Relaxed surfaces of Ba2Zr9C6Bi4 (R-3)

Miller indices refer to the conventional cell with roughly a = 5.9 Å, c = 44.5 Å. A slab's termination, or an adsorbate's site, needn't be the most stable one. Unless it was free, the lattice is the bulk crystal's, which may come from another functional.

A (0001) slab (2 Ba, 4 Bi, 6 C and 9 Zr atoms, net moment 1.3 μB), relaxed in r2SCAN:
21
Lattice="5.8964 0 0 -2.9482 5.1065 0 0 0 28.0883" pbc="T T F"
Ba 0 0 7.959
Bi 2.948 1.702 9.063
Bi 0 3.404 9.063
Zr 3.918 0 11.492
Zr 0.989 1.714 11.492
Zr -1.958 3.393 11.492
C 1.976 0 12.641
C -0.988 1.711 12.641
C 1.96 3.395 12.641
Zr 0 0 14.044
Zr 2.948 1.702 14.044
Zr 0 3.404 14.045
C 3.921 0 15.448
C 0.988 1.711 15.448
C -1.96 3.395 15.448
Zr 1.979 0 16.596
Zr -0.99 1.713 16.596
Zr 1.959 3.393 16.596
Bi 2.948 1.702 19.025
Bi 0 3.404 19.025
Ba 0 0 20.13

A (0001) slab with Bi4C6Zr9 beyond the crystal's formula (6 Ba, 16 Bi, 24 C and 36 Zr atoms, net moment 3.3 μB), relaxed in r2SCAN:
82
Lattice="5.8964 0 0 0 10.2129 0 0 0 43.0468" pbc="T T F"
Ba 5.89 10.209 7.869
Bi 2.934 1.776 9.038
Bi 5.888 3.455 8.994
Bi 5.888 6.751 8.994
Bi 2.934 8.431 9.038
Zr 0.988 1.72 11.483
Zr 3.941 3.36 11.494
Zr 0.926 5.103 11.486
Zr 3.941 6.846 11.494
Zr 0.988 8.487 11.483
Zr 3.894 10.21 11.484
C 4.9 1.706 12.633
C 1.953 3.396 12.626
C 4.913 5.103 12.627
C 1.953 6.811 12.626
C 4.9 8.501 12.632
C 1.963 10.21 12.631
Zr 2.937 1.697 14.038
Zr 5.889 3.4 14.04
Zr 2.939 5.103 14.024
Zr 5.889 6.807 14.039
Zr 2.937 8.51 14.039
Zr 5.886 10.21 14.029
C 0.979 1.707 15.442
C 3.926 3.393 15.441
C 0.965 5.104 15.44
C 3.927 6.813 15.441
C 0.977 8.499 15.442
C 3.911 10.211 15.441
Zr 4.897 1.708 16.584
Zr 1.953 3.389 16.583
Zr 4.917 5.105 16.582
Zr 1.95 6.816 16.583
Zr 4.9 8.497 16.584
Zr 1.967 10.212 16.585
Bi 2.939 1.699 19.023
Bi 5.887 3.402 19.019
Bi 5.886 6.804 19.021
Bi 2.94 8.508 19.021
Ba 2.941 5.104 20.192
Ba 5.889 10.21 20.192
Ba 0.008 3.407 22.855
Ba 2.955 8.513 22.855
Bi 0.01 0.002 24.028
Bi 2.957 1.705 24.024
Bi 2.957 5.11 24.026
Bi 0.01 6.813 24.025
Zr 3.944 0.015 26.464
Zr 1 1.696 26.463
Zr 3.929 3.406 26.462
Zr 0.997 5.12 26.463
Zr 3.947 6.802 26.464
Zr 0.98 8.512 26.465
C 1.971 0.011 27.606
C 4.918 1.697 27.605
C 1.985 3.407 27.606
C 4.919 5.119 27.605
C 1.969 6.804 27.606
C 4.932 8.513 27.606
Zr 0.008 0.004 29.007
Zr 2.96 1.707 29.009
Zr 0.01 3.407 29.017
Zr 2.959 5.108 29.008
Zr 0.007 6.811 29.008
Zr 2.957 8.514 29.023
C 3.944 0.009 30.421
C 0.997 1.698 30.414
C 3.933 3.407 30.415
C 0.996 5.117 30.414
C 3.944 6.806 30.421
C 0.983 8.514 30.42
Zr 1.955 0.044 31.553
Zr 4.908 1.685 31.563
Zr 2.003 3.408 31.563
Zr 4.908 5.13 31.563
Zr 1.955 6.771 31.553
Zr 4.971 8.514 31.561
Bi 2.962 1.628 34.009
Bi 2.962 5.186 34.009
Bi 0.008 6.867 34.053
Bi 0.009 10.162 34.053
Ba 0.006 3.408 35.178
